Relaxed structures from a DFT study of interstitial N in Ta2O5 (C2/c)

They can include metastable forms and reference structures, such as a clean host or a free molecule. Learned potentials proposed many of the starting structures, and made any amorphous part.

A periodic cell (NO120Ta48, charge -2, atomic moments summing to 0.8 μB), relaxed in r2SCAN:
169
Lattice="-12.8228 0 -0.0563 -3.7247 7.3006 -10.7666 -3.7247 -7.3006 -10.7666" pbc="T T T"
O -17.795 -0.321 -20.912
O -7.695 0.551 -20.158
O -10.545 -0.344 -19.548
O -13.075 0.271 -19.005
O -15.957 -0.247 -18.748
O -12.05 -2.08 -18.178
O -18.46 0.342 -18.18
Ta -10.208 -1.176 -17.616
Ta -16.644 1.239 -17.597
O -8.434 -0.48 -17.505
O -14.856 1.933 -17.499
Ta -6.648 -1.166 -17.427
Ta -13.087 1.224 -17.424
O -17.64 -2.084 -16.88
O -11.229 0.352 -16.856
O -17.682 2.77 -16.821
O -7.311 -2.691 -16.281
O -13.736 -0.271 -16.31
O -7.36 2.163 -16.285
O -10.215 -2.174 -16.067
O -16.642 0.267 -16.007
O -10.231 2.701 -16.028
O -12.733 -2.781 -15.502
O -6.328 -0.345 -15.45
O -12.733 2.095 -15.491
Ta -10.871 -3.665 -14.931
O -15.525 -1.947 -14.854
Ta -17.294 -1.231 -14.929
Ta -10.896 1.194 -14.903
Ta -17.313 3.644 -14.934
O -9.103 -4.375 -14.825
O -9.119 0.491 -14.809
O -15.534 2.93 -14.839
Ta -13.757 3.634 -14.757
Ta -7.321 -3.666 -14.721
Ta -13.748 -1.25 -14.724
Ta -7.341 1.196 -14.718
O -11.928 -0.313 -14.179
O -11.92 4.533 -14.166
O -5.493 -2.786 -14.133
O -5.508 2.089 -14.128
O -14.449 0.3 -13.66
O -14.38 -4.623 -13.633
O -8.007 -2.159 -13.617
O -8.014 2.708 -13.601
O -14.438 5.122 -13.639
O -17.321 -5.139 -13.397
O -10.834 -2.602 -13.429
O -17.315 -0.277 -13.35
O -17.316 4.603 -13.358
O -10.891 2.178 -13.342
O -7.01 -4.523 -12.79
O -13.425 -2.022 -12.823
O -7.005 0.35 -12.77
O -13.406 2.787 -12.811
O -6.997 5.219 -12.768
Ta -11.692 -5.979 -12.165
Ta -5.075 -3.613 -12.207
O -16.155 -2.928 -12.188
Ta -11.596 -1.227 -12.193
Ta -5.159 1.236 -12.195
O -16.209 1.949 -12.159
Ta -11.565 3.673 -12.228
Ta -5.158 6.119 -12.194
O -9.82 -5.399 -12.128
O -9.801 -0.495 -12.139
Ta -14.427 1.241 -12.085
O -9.791 4.385 -12.125
Ta -14.428 6.09 -12.066
Ta -8.044 -6.026 -12.034
Ta -14.326 -3.751 -12.008
Ta -8.033 -1.202 -12.044
Ta -8.013 3.678 -12.036
O -12.091 -3.939 -11.841
O -6.159 -2.08 -11.475
O -12.589 0.37 -11.509
O -6.172 2.786 -11.458
O -12.595 5.2 -11.482
O -15.564 -5.056 -11.016
O -15.102 -0.251 -10.959
O -15.103 4.597 -10.951
N -13.241 -5.184 -10.936
O -8.684 -2.712 -10.928
O -8.68 2.168 -10.926
O -8.662 7.018 -10.932
O -11.473 -7.115 -10.693
O -11.568 2.705 -10.661
O -5.244 -4.563 -10.619
O -5.165 0.276 -10.622
O -5.15 5.142 -10.626
O -11.545 -1.982 -10.517
O -7.705 -5.228 -10.094
O -14.081 -2.747 -10.147
O -7.674 -0.351 -10.099
O -14.077 2.096 -10.126
O -7.66 4.519 -10.091
Ta -12.251 -3.706 -9.693
Ta -12.243 1.196 -9.55
Ta -12.206 6.086 -9.552
Ta -5.731 -6.108 -9.527
Ta -14.964 -5.94 -9.511
O -10.485 -4.391 -9.482
Ta -5.84 -1.253 -9.534
Ta -5.817 3.635 -9.516
Ta -8.691 -3.7 -9.366
O -4.057 -1.946 -9.438
Ta -15.112 -1.223 -9.394
O -10.458 0.516 -9.442
Ta -8.679 1.203 -9.355
O -4.042 2.927 -9.421
Ta -15.088 3.638 -9.375
O -10.444 5.344 -9.415
Ta -8.669 6.08 -9.359
O -6.854 -2.788 -8.786
O -13.273 -0.333 -8.813
O -6.833 2.085 -8.782
O -13.251 4.531 -8.804
O -13.3 -5.127 -8.576
O -2.94 -4.575 -8.212
O -9.358 -2.181 -8.25
O -2.956 0.274 -8.227
O -9.337 2.713 -8.246
O -2.94 5.133 -8.209
O -12.283 -2.728 -8.027
O -5.835 -0.278 -7.961
O -12.239 2.173 -7.987
O -5.815 4.601 -7.951
O -5.834 -5.133 -7.95
O -8.353 -4.525 -7.412
O -14.779 -2.085 -7.449
O -8.335 0.345 -7.421
O -14.743 2.777 -7.44
Ta -12.881 -1.28 -6.92
Ta -12.904 3.678 -6.866
Ta -6.503 -3.64 -6.833
O -11.126 -0.513 -6.781
Ta -6.48 1.227 -6.839
O -11.125 4.376 -6.767
O -4.729 -2.929 -6.727
Ta -9.344 -1.212 -6.688
O -4.705 1.924 -6.739
Ta -9.343 3.683 -6.676
Ta -2.949 -3.637 -6.638
Ta -2.917 1.215 -6.64
O -7.518 -2.091 -6.097
O -13.924 0.322 -6.132
O -7.503 2.778 -6.107
O -10.03 -2.704 -5.56
O -10.018 2.166 -5.581
O -3.623 -0.272 -5.527
O -12.911 -2.18 -5.301
O -6.498 0.27 -5.268
O -12.905 2.698 -5.304
O -2.608 -2.77 -4.681
O -9.009 -0.35 -4.748
O -2.589 2.083 -4.71
Ta -13.579 1.18 -4.199
Ta -7.185 -1.197 -4.106
O -11.794 0.495 -4.096
O -5.406 -1.926 -4.029
Ta -10.016 1.196 -4.015
Ta -3.634 -1.223 -3.946
O -1.77 -0.35 -3.377
O -8.179 2.092 -3.429
O -4.275 0.27 -2.831
O -7.222 -0.216 -2.576
O -9.682 0.296 -2.096
O -12.473 -0.494 -1.402
O -2.428 0.353 -0.68

A periodic cell (NO120Ta48, atomic moments summing to 0.8 μB), relaxed in r2SCAN:
169
Lattice="-12.8228 0 -0.0563 -3.7247 7.3006 -10.7666 -3.7247 -7.3006 -10.7666" pbc="T T T"
O -17.785 -0.333 -20.895
N -7.658 0.658 -20.296
O -8.35 -0.392 -19.973
O -10.76 -0.334 -19.461
O -13.196 0.258 -19.003
O -15.977 -0.271 -18.727
O -12.096 -2.106 -18.163
O -18.465 0.364 -18.199
Ta -10.24 -1.188 -17.604
Ta -16.61 1.214 -17.576
Ta -13.088 1.231 -17.453
O -14.856 1.96 -17.491
Ta -6.66 -1.179 -17.389
O -8.457 -0.507 -17.424
O -17.646 -2.079 -16.87
O -17.643 2.772 -16.891
O -11.259 0.353 -16.847
O -7.329 -2.702 -16.288
O -13.762 -0.264 -16.324
O -7.333 2.16 -16.311
O -10.261 -2.175 -16.041
O -16.616 0.265 -16.012
O -10.222 2.711 -16.029
O -12.755 -2.785 -15.485
O -6.314 -0.342 -15.451
O -12.739 2.098 -15.488
Ta -17.303 3.62 -14.958
Ta -10.907 -3.666 -14.912
Ta -17.309 -1.254 -14.917
Ta -10.897 1.215 -14.919
O -9.13 -4.373 -14.822
O -15.529 -1.949 -14.83
Ta -13.758 -1.228 -14.762
O -9.124 0.502 -14.817
O -15.53 2.921 -14.846
Ta -13.755 3.633 -14.755
Ta -7.352 -3.675 -14.727
Ta -7.347 1.206 -14.732
O -11.913 -0.334 -14.182
O -5.502 2.087 -14.15
O -11.923 4.525 -14.172
O -5.509 -2.788 -14.146
O -14.415 -4.578 -13.651
O -8.013 -2.165 -13.614
O -14.426 0.275 -13.639
O -8.02 2.701 -13.618
O -14.434 5.14 -13.634
O -17.317 -5.144 -13.361
O -17.311 -0.278 -13.354
O -17.306 4.601 -13.402
O -10.899 -2.683 -13.349
O -10.909 2.172 -13.342
O -7.008 -4.531 -12.784
O -13.393 -2.056 -12.81
O -6.994 0.349 -12.79
O -13.418 2.788 -12.805
O -7.017 5.202 -12.806
Ta -11.544 -1.153 -12.258
Ta -11.575 -6.064 -12.224
Ta -5.164 -3.638 -12.188
O -16.2 -2.925 -12.164
O -9.774 -0.463 -12.151
Ta -5.158 1.237 -12.201
O -16.208 1.952 -12.162
Ta -11.578 3.674 -12.224
Ta -5.174 6.085 -12.237
Ta -8.031 -6.08 -12.057
O -9.798 -5.36 -12.145
Ta -14.414 -3.585 -12.101
Ta -14.433 1.243 -12.071
O -9.802 4.379 -12.14
Ta -14.441 6.102 -12.066
Ta -8.001 -1.193 -12.05
Ta -8.029 3.665 -12.043
O -12.563 -4.495 -11.493
O -6.171 -2.069 -11.467
O -12.584 0.362 -11.497
O -6.205 2.751 -11.465
O -12.599 5.214 -11.486
O -15.04 -5.106 -10.991
O -15.094 -0.264 -10.957
O -8.68 -2.692 -10.935
O -8.706 2.161 -10.93
O -15.108 4.614 -10.933
O -8.71 7.027 -10.928
O -11.573 -7.036 -10.658
O -11.528 -2.113 -10.67
O -11.577 2.709 -10.655
O -5.193 5.038 -10.726
O -5.206 -4.571 -10.629
O -5.155 0.278 -10.626
O -7.689 -5.217 -10.111
O -14.058 -2.76 -10.131
O -7.669 -0.344 -10.097
O -14.089 2.093 -10.122
O -7.691 4.518 -10.103
Ta -12.181 -3.589 -9.576
Ta -5.905 -6.12 -9.526
O -10.441 -4.361 -9.463
Ta -5.822 -1.227 -9.52
O -10.475 0.489 -9.452
Ta -12.246 1.209 -9.541
Ta -5.848 3.62 -9.52
Ta -12.238 6.053 -9.532
Ta -14.847 -5.977 -9.397
Ta -8.67 -3.652 -9.364
O -4.047 -1.936 -9.426
Ta -15.095 -1.228 -9.386
Ta -8.699 1.194 -9.362
O -4.064 2.93 -9.407
Ta -15.11 3.633 -9.372
O -10.492 5.327 -9.438
Ta -8.711 6.063 -9.353
O -13.133 -5.184 -8.783
O -6.834 -2.786 -8.784
O -13.26 -0.335 -8.805
O -6.859 2.083 -8.775
O -13.261 4.519 -8.797
O -2.882 -4.562 -8.238
O -9.349 -2.16 -8.246
O -2.946 0.272 -8.216
O -9.369 2.689 -8.241
O -2.922 5.122 -8.172
O -12.219 -2.667 -7.986
O -12.245 2.168 -7.968
O -5.844 4.631 -7.979
O -5.841 -5.183 -7.935
O -5.835 -0.268 -7.947
O -8.335 -4.529 -7.426
O -14.743 -2.08 -7.44
O -8.344 0.343 -7.411
O -14.754 2.775 -7.432
Ta -12.909 -1.182 -6.855
Ta -12.919 3.67 -6.851
Ta -6.498 -3.644 -6.843
O -4.719 -2.942 -6.762
O -11.13 -0.484 -6.76
Ta -6.507 1.234 -6.828
O -11.145 4.371 -6.753
Ta -9.357 -1.198 -6.671
O -4.731 1.944 -6.737
Ta -9.369 3.659 -6.672
Ta -2.94 -3.627 -6.649
Ta -2.956 1.237 -6.644
O -7.516 -2.098 -6.097
O -13.932 0.351 -6.119
O -7.529 2.771 -6.088
O -10.031 -2.699 -5.557
O -10.039 2.152 -5.554
O -3.624 -0.278 -5.544
O -12.911 -2.168 -5.3
O -6.506 0.265 -5.262
O -12.921 2.703 -5.281
O -2.601 -2.784 -4.715
O -9.015 -0.349 -4.726
O -2.61 2.078 -4.697
Ta -13.589 1.202 -4.169
O -5.405 -1.953 -4.068
Ta -7.178 -1.236 -4.147
O -11.814 0.492 -4.069
Ta -3.633 -1.246 -3.976
Ta -10.034 1.197 -3.983
O -1.791 -0.352 -3.392
O -8.195 2.085 -3.405
O -4.302 0.259 -2.862
O -7.182 -0.269 -2.578
O -9.695 0.351 -2.034
O -12.501 -0.502 -1.377
O -2.471 0.324 -0.696

A periodic cell (NO120Ta48, charge +2, atomic moments summing to 0.8 μB), relaxed in r2SCAN:
169
Lattice="-12.8228 0 -0.0563 -3.7247 7.3006 -10.7666 -3.7247 -7.3006 -10.7666" pbc="T T T"
O -17.842 -0.326 -20.878
O -7.81 0.502 -20.186
O -10.59 -0.366 -19.558
O -13.141 0.286 -19.038
O -15.973 -0.244 -18.669
O -12.076 -2.102 -18.209
O -18.509 0.357 -18.195
Ta -10.183 -1.347 -17.71
Ta -16.732 1.255 -17.595
O -8.466 -0.509 -17.543
Ta -13.22 1.282 -17.497
O -14.947 2.004 -17.546
Ta -6.694 -1.219 -17.424
O -11.251 0.306 -16.995
O -17.669 -2.079 -16.888
O -17.697 2.809 -16.867
O -7.358 -2.703 -16.3
O -13.746 -0.236 -16.335
O -7.359 2.189 -16.279
O -10.254 -2.156 -16.05
O -16.684 0.296 -16.027
O -10.255 2.705 -15.998
O -12.752 -2.762 -15.497
O -6.359 -0.345 -15.468
O -12.726 2.064 -15.514
Ta -10.95 1.001 -15.285
Ta -10.913 -3.674 -14.922
O -15.545 -1.931 -14.868
Ta -17.33 -1.252 -14.948
O -9.156 0.493 -14.926
Ta -17.323 3.662 -14.927
O -9.137 -4.37 -14.826
Ta -13.782 -1.228 -14.767
O -15.541 2.944 -14.825
Ta -7.36 -3.674 -14.727
Ta -7.337 1.186 -14.745
Ta -13.759 3.627 -14.742
O -11.893 -0.314 -14.185
O -5.518 -2.779 -14.147
O -5.562 2.11 -14.143
O -11.878 4.464 -14.146
O -14.42 0.282 -13.655
O -14.44 -4.591 -13.637
O -8.022 -2.166 -13.614
O -8.113 2.691 -13.571
O -14.389 5.124 -13.595
O -17.326 -5.132 -13.368
O -10.923 -2.707 -13.352
O -17.338 -0.272 -13.379
O -17.331 4.615 -13.356
O -10.723 2.08 -13.32
O -7.015 -4.516 -12.778
O -13.432 -2.073 -12.83
O -7.035 0.351 -12.783
N -9.683 1.671 -12.828
O -13.317 2.751 -12.819
O -7.023 5.222 -12.773
Ta -11.59 -6.052 -12.215
Ta -5.172 -3.637 -12.193
O -16.224 -2.916 -12.167
Ta -11.602 -1.241 -12.218
Ta -5.167 1.215 -12.212
O -16.21 1.933 -12.182
Ta -11.698 3.839 -12.156
Ta -5.199 6.118 -12.186
O -9.817 -5.349 -12.131
Ta -14.452 -3.628 -12.069
O -9.815 -0.558 -12.106
Ta -14.438 1.218 -12.064
O -9.836 4.346 -12.142
Ta -14.499 6.163 -12.06
Ta -8.04 -6.052 -12.041
Ta -8.015 -1.222 -12.033
Ta -8.039 3.74 -11.978
O -12.612 -4.512 -11.484
O -6.188 -2.087 -11.453
O -12.581 0.346 -11.501
O -6.18 2.789 -11.476
O -12.612 5.3 -11.435
O -15.132 -5.123 -10.957
O -15.096 -0.266 -10.968
O -15.095 4.621 -10.961
O -8.697 -2.719 -10.922
O -8.713 7.031 -10.939
O -8.621 2.25 -10.799
O -11.58 2.709 -10.707
O -11.603 -6.992 -10.624
O -5.184 -4.593 -10.617
O -11.594 -2.176 -10.643
O -5.18 0.275 -10.631
O -5.167 5.134 -10.627
O -7.696 -5.215 -10.083
O -14.1 -2.772 -10.123
O -7.68 -0.354 -10.088
O -14.078 2.103 -10.149
O -7.665 4.55 -10.1
Ta -12.241 1.198 -9.557
Ta -5.803 3.559 -9.584
Ta -5.861 -6.088 -9.502
Ta -12.268 -3.678 -9.526
Ta -5.846 -1.233 -9.502
O -10.468 0.499 -9.467
O -4.035 2.903 -9.457
O -10.501 5.378 -9.454
Ta -12.262 6.134 -9.478
Ta -15.143 -6.075 -9.382
O -10.487 -4.374 -9.43
O -4.063 -1.928 -9.421
Ta -15.112 -1.228 -9.382
Ta -15.084 3.644 -9.396
Ta -8.72 6.082 -9.362
Ta -8.712 -3.665 -9.347
Ta -8.687 1.178 -9.305
O -13.299 -5.208 -8.794
O -6.862 -2.781 -8.753
O -13.26 -0.332 -8.808
O -6.829 2.079 -8.755
O -13.27 4.551 -8.805
O -2.977 -4.581 -8.196
O -9.368 -2.16 -8.225
O -2.949 0.285 -8.226
O -9.374 2.684 -8.211
O -2.966 5.133 -8.232
O -12.269 -2.697 -7.966
O -12.246 2.189 -8
O -5.783 4.51 -7.966
O -5.869 -5.14 -7.92
O -5.841 -0.268 -7.932
O -14.755 2.791 -7.454
O -8.381 -4.524 -7.392
O -14.773 -2.069 -7.44
O -8.344 0.345 -7.387
Ta -12.918 -1.188 -6.856
Ta -12.918 3.668 -6.862
Ta -6.523 -3.622 -6.819
O -11.143 -0.488 -6.754
Ta -6.489 1.24 -6.811
O -11.148 4.39 -6.765
O -4.758 -2.91 -6.719
Ta -9.37 -1.194 -6.655
Ta -2.944 1.246 -6.653
O -4.722 1.952 -6.73
Ta -9.383 3.667 -6.663
Ta -2.974 -3.595 -6.638
O -7.534 -2.087 -6.069
O -13.94 0.353 -6.121
O -7.528 2.779 -6.088
O -10.032 -2.708 -5.535
O -3.634 -0.261 -5.546
O -10.043 2.169 -5.548
O -12.93 -2.155 -5.281
O -12.924 2.704 -5.294
O -6.506 0.273 -5.236
O -2.62 -2.761 -4.686
O -9.026 -0.354 -4.706
O -2.61 2.092 -4.702
Ta -13.595 1.203 -4.171
Ta -7.176 -1.222 -4.136
O -11.82 0.492 -4.072
O -5.407 -1.931 -4.039
Ta -3.635 -1.204 -3.972
Ta -10.047 1.203 -3.981
O -1.799 -0.338 -3.374
O -8.202 2.089 -3.402
O -4.308 0.284 -2.845
O -7.213 -0.285 -2.548
O -9.714 0.363 -2.026
O -12.526 -0.447 -1.407
O -2.481 0.353 -0.686

A periodic cell (NO120Ta48, charge -3), relaxed in r2SCAN:
169
Lattice="-12.8228 0 -0.0563 -3.7247 7.3006 -10.7666 -3.7247 -7.3006 -10.7666" pbc="T T T"
O -17.771 -0.27 -20.898
O -7.703 0.646 -20.196
O -10.555 -0.338 -19.545
O -13.085 0.292 -19.002
O -15.956 -0.317 -18.663
O -12.079 -2.08 -18.19
O -18.477 0.374 -18.186
Ta -10.25 -1.171 -17.603
Ta -16.678 1.246 -17.617
O -8.468 -0.467 -17.521
O -14.892 1.956 -17.487
Ta -6.674 -1.132 -17.442
Ta -13.132 1.243 -17.415
O -17.675 -2.075 -16.889
O -11.265 0.352 -16.851
O -17.688 2.777 -16.841
O -13.777 -0.266 -16.356
O -7.346 -2.665 -16.296
O -7.4 2.195 -16.186
O -10.232 -2.147 -16.037
O -16.661 0.279 -16.024
O -10.285 2.689 -16.021
O -12.733 -2.77 -15.56
O -6.359 -0.337 -15.458
O -12.779 2.097 -15.468
Ta -10.901 -3.651 -14.915
O -15.559 -1.937 -14.875
Ta -17.321 -1.218 -14.943
Ta -10.962 1.18 -14.866
Ta -17.342 3.608 -14.91
O -9.126 -4.358 -14.838
Ta -13.765 -1.251 -14.773
O -9.171 0.481 -14.79
O -15.563 2.929 -14.8
Ta -7.344 -3.647 -14.749
Ta -7.397 1.16 -14.663
Ta -13.793 3.658 -14.69
O -11.968 -0.341 -14.183
O -5.517 -2.771 -14.15
O -5.539 2.078 -14.114
O -11.934 4.522 -14.145
O -14.409 -4.581 -13.631
O -8.034 -2.168 -13.599
O -14.463 0.23 -13.608
O -8.052 2.698 -13.569
O -14.424 5.147 -13.566
O -17.334 -5.112 -13.377
O -17.347 -0.278 -13.353
O -10.933 -2.713 -13.338
O -10.934 2.168 -13.316
O -17.351 4.585 -13.344
O -13.397 -2.19 -13.031
O -7.001 -4.503 -12.773
O -13.445 2.757 -12.771
O -7.036 5.223 -12.752
O -7.054 0.34 -12.746
Ta -11.544 -6.075 -12.236
Ta -5.171 -3.591 -12.195
O -16.2 -2.899 -12.159
Ta -5.197 1.216 -12.171
O -16.241 1.928 -12.151
Ta -11.618 3.671 -12.193
Ta -5.191 6.098 -12.189
O -9.781 -5.332 -12.13
Ta -11.755 -1.372 -12.07
O -9.91 -0.569 -12.139
O -9.83 4.368 -12.105
Ta -8.006 -6.019 -11.991
Ta -8.151 -1.213 -12.015
Ta -14.477 1.18 -12.027
Ta -8.054 3.672 -12.011
Ta -14.445 6.184 -12.002
Ta -14.442 -3.614 -11.91
O -12.552 -4.521 -11.526
O -6.161 -2.068 -11.459
O -12.598 0.342 -11.462
O -12.609 5.216 -11.467
O -6.203 2.783 -11.444
O -15.175 -5.42 -11.328
O -8.628 -2.745 -10.918
O -15.167 -0.265 -10.897
O -8.712 2.152 -10.915
O -15.112 4.635 -10.926
O -8.682 7.041 -10.921
O -13.396 -2.06 -10.752
O -11.545 -7.018 -10.658
O -5.18 -4.556 -10.623
O -11.122 -2.267 -10.58
O -5.195 0.271 -10.603
O -11.594 2.705 -10.625
O -5.185 5.145 -10.61
O -7.696 -5.207 -10.075
O -7.707 -0.363 -10.093
O -14.105 2.09 -10.108
O -7.697 4.521 -10.078
N -14.559 -3.637 -9.813
Ta -12.38 -3.555 -9.642
Ta -5.759 -6.104 -9.506
Ta -15.018 -5.685 -9.481
Ta -14.983 -1.467 -9.451
Ta -5.828 -1.291 -9.513
Ta -12.275 1.192 -9.527
Ta -5.856 3.632 -9.501
O -10.493 5.406 -9.457
Ta -12.304 6.126 -9.516
O -10.537 -4.415 -9.41
O -4.039 -1.941 -9.425
O -10.494 0.491 -9.428
O -4.073 2.933 -9.422
Ta -15.12 3.644 -9.377
Ta -8.811 -3.713 -9.333
Ta -8.709 1.172 -9.35
Ta -8.722 6.083 -9.344
O -13.14 -5.321 -8.759
O -6.855 -2.78 -8.752
O -13.28 -0.348 -8.774
O -6.864 2.079 -8.78
O -13.28 4.531 -8.796
O -9.363 2.701 -8.258
O -9.37 -2.177 -8.196
O -2.907 0.14 -8.215
O -2.965 5.141 -8.206
O -3.125 -4.658 -8.02
O -12.315 -2.683 -8.009
O -5.865 -0.281 -7.956
O -12.266 2.165 -7.959
O -5.856 -5.132 -7.928
O -5.848 4.596 -7.936
O -14.77 2.76 -7.452
O -8.381 -4.511 -7.404
O -14.785 -2.118 -7.413
O -8.367 0.343 -7.404
Ta -12.937 3.68 -6.858
Ta -6.55 -3.654 -6.828
Ta -12.943 -1.22 -6.836
Ta -6.5 1.221 -6.838
O -4.721 1.902 -6.778
O -11.15 4.359 -6.774
O -4.788 -2.887 -6.677
O -11.17 -0.509 -6.749
Ta -2.941 1.161 -6.715
Ta -9.37 3.651 -6.675
Ta -9.383 -1.189 -6.629
Ta -3.035 -3.605 -6.534
O -7.555 -2.095 -6.069
O -13.945 0.336 -6.109
O -7.515 2.777 -6.11
O -10.032 2.164 -5.57
O -10.068 -2.692 -5.507
O -3.633 -0.273 -5.513
O -12.943 -2.182 -5.266
O -6.502 0.263 -5.263
O -12.937 2.71 -5.293
O -9.021 -0.336 -4.716
O -2.622 2.093 -4.709
O -2.632 -2.76 -4.635
Ta -13.617 1.213 -4.165
Ta -7.226 -1.224 -4.149
O -11.836 0.51 -4.079
O -5.43 -1.923 -4.032
Ta -3.669 -1.198 -3.921
Ta -10.082 1.293 -3.924
O -1.797 -0.339 -3.359
O -8.165 2.088 -3.423
O -4.292 0.294 -2.806
O -7.151 -0.27 -2.57
O -9.651 0.344 -2.059
O -12.517 -0.518 -1.413
O -2.442 0.366 -0.672

A periodic cell (NO50Ta20, charge -3), relaxed in r2SCAN:
71
Lattice="6.4114 -7.3006 0.0282 -7.7548 -2.4335 5.341 -5.068 -7.3006 -5.3974" pbc="T T T"
Ta -0.766 -13.366 -4.18
O -5.399 -6.808 -4.062
Ta -3.602 -10.989 -3.968
Ta -3.645 -6.088 -3.925
O -1.692 -14.979 -3.388
O -1.811 -10.082 -3.358
O 2.082 -11.881 -2.81
O -4.293 -9.478 -2.836
O -0.777 -12.423 -2.581
O -7.108 -10.026 -2.553
O -0.945 -7.532 -2.512
O 3.127 -9.453 -2.061
O -3.297 -11.811 -1.999
O -3.342 -6.928 -1.981
Ta -7.847 -8.477 -1.455
Ta -1.457 -10.967 -1.405
O -6.065 -7.8 -1.357
Ta -1.439 -6.075 -1.364
Ta 2.152 -6.133 -1.367
O 0.343 -5.425 -1.381
Ta -4.439 -13.263 -1.182
Ta 2.095 -10.941 -1.199
O 0.318 -10.271 -1.223
Ta -4.292 -8.529 -1.245
O -2.405 -14.281 -0.661
O -8.803 -11.793 -0.695
O -2.44 -9.406 -0.684
O 3.948 -6.97 -0.704
O -2.473 -4.519 -0.691
O -4.938 -14.912 -0.166
N -5.996 -12.408 -0.195
O -4.96 -9.937 -0.116
O 1.464 -7.585 -0.147
O -4.926 -5.164 -0.123
O 1.535 -2.693 -0.136
O -7.828 -14.366 0.071
O -1.363 -11.952 0.138
O -7.83 -9.473 0.127
O -1.511 -2.123 0.097
O -1.444 -7.029 0.204
O -10.416 -10.068 0.641
O -3.753 -12.541 0.698
O -3.914 -7.642 0.69
O 2.448 -5.232 0.707
O -3.93 -2.79 0.675
O -0.305 -4.228 1.067
Ta -5.16 -11.249 1.222
Ta -8.587 -10.947 1.25
Ta -8.461 -6.173 1.238
Ta -2.138 -8.559 1.345
O -6.678 -6.852 1.321
Ta -2.118 -3.635 1.254
O -0.333 -9.226 1.386
Ta 1.431 -8.465 1.475
Ta -4.907 -6.123 1.488
O -6.972 -11.592 1.838
O -3.105 -10.136 1.967
O -9.547 -7.642 1.982
O -3.146 -5.169 2.042
O -5.62 -9.545 2.455
O -5.659 -4.594 2.526
O 0.934 -7.114 2.626
O -8.464 -5.191 2.814
O -2.206 -7.64 2.912
O -0.841 -5.609 2.975
O -4.678 -6.978 3.339
O -4.561 -2.142 3.365
Ta -2.814 -10.964 3.845
O -1.016 -10.259 4.007
Ta -2.451 -5.872 4.013
Ta -5.643 -3.631 4.091
